Relaxed structures: P4/nmm ZrSiSe(001) on Fm-3m Cu(110)

2 cells of ZrSiSe(001) on 3 of Cu(110), with [100] along [001]; the film is strained by +4.9% and −1.1% in the plane and −2.2% along its normal. The learned potential PET-MAD placed the film on the substrate, for up to three pairs of terminations. DFT then relaxed up to 6 Å on each side of the interface, with the rest of the substrate held and the rest of the film rigid, and the same atoms of each slab alone.

The interface (30 Cu, 8 Se, 8 Si and 8 Zr atoms), relaxed in r2SCAN+rVV10:
54
Lattice="0 3.5694 0 -7.5718 0 0 0 0 43.2" pbc="T T F"
Cu -6.306 1.783 7.603
Cu -3.782 1.783 7.603
Cu -1.258 1.783 7.603
Cu -7.568 3.568 8.738
Cu -5.044 3.568 8.738
Cu -2.52 3.568 8.738
Cu -6.305 1.785 10.036
Cu -3.781 1.785 10.036
Cu -1.257 1.785 10.036
Cu -7.57 0 11.271
Cu -5.046 0 11.271
Cu -2.523 0 11.271
Cu -6.31 1.785 12.509
Cu -3.786 1.785 12.509
Cu -1.262 1.785 12.509
Cu -7.57 3.569 13.786
Cu -5.049 3.569 13.784
Cu -2.523 3.569 13.771
Cu -6.309 1.784 15.027
Cu -3.785 1.784 15.011
Cu -1.261 1.784 15.012
Cu -7.57 3.567 16.293
Cu -5.046 3.568 16.29
Cu -2.522 3.568 16.256
Cu -6.309 1.782 17.547
Cu -3.803 1.782 17.531
Cu -1.238 1.782 17.534
Cu -2.52 3.568 18.664
Cu -5.043 3.567 18.758
Cu 0 3.567 18.769
Se -6.282 3.545 20.866
Se -2.494 3.543 20.966
Zr -4.396 1.758 21.992
Zr -0.592 1.758 21.992
Si -6.279 1.758 24.078
Si -2.494 1.758 24.082
Si -4.391 3.543 24.11
Si -0.595 3.543 24.111
Zr -6.279 3.543 26.243
Zr -2.493 3.543 26.243
Se -4.386 1.757 27.234
Se -0.601 1.757 27.234
Se -6.28 3.543 29.313
Se -2.494 3.543 29.313
Zr -4.387 1.758 30.303
Zr -0.601 1.758 30.303
Si -6.286 1.758 32.434
Si -2.5 1.758 32.434
Si -4.391 3.542 32.454
Si -0.605 3.542 32.454
Zr -6.282 3.543 34.58
Zr -2.497 3.543 34.58
Se -4.389 1.759 35.667
Se -0.603 1.759 35.667

The strained slab of P4/nmm ZrSiSe(001) alone (8 Se, 8 Si and 8 Zr atoms), relaxed in r2SCAN+rVV10:
24
Lattice="0 3.5694 0 -7.5718 0 0 0 0 28" pbc="T T F"
Se -6.272 3.537 6.604
Se -2.486 3.536 6.603
Zr -4.379 1.752 7.693
Zr -0.593 1.752 7.694
Si -6.275 1.749 9.822
Si -2.49 1.749 9.822
Si -4.381 3.536 9.842
Si -0.595 3.536 9.842
Zr -6.271 3.535 11.973
Zr -2.485 3.535 11.973
Se -4.378 1.75 12.964
Se -0.592 1.75 12.964
Se -6.272 3.536 15.043
Se -2.486 3.536 15.043
Zr -4.379 1.751 16.033
Zr -0.593 1.751 16.033
Si -6.277 1.751 18.164
Si -2.491 1.751 18.164
Si -4.382 3.534 18.184
Si -0.596 3.534 18.184
Zr -6.274 3.536 20.31
Zr -2.488 3.536 20.31
Se -4.381 1.751 21.397
Se -0.595 1.751 21.397
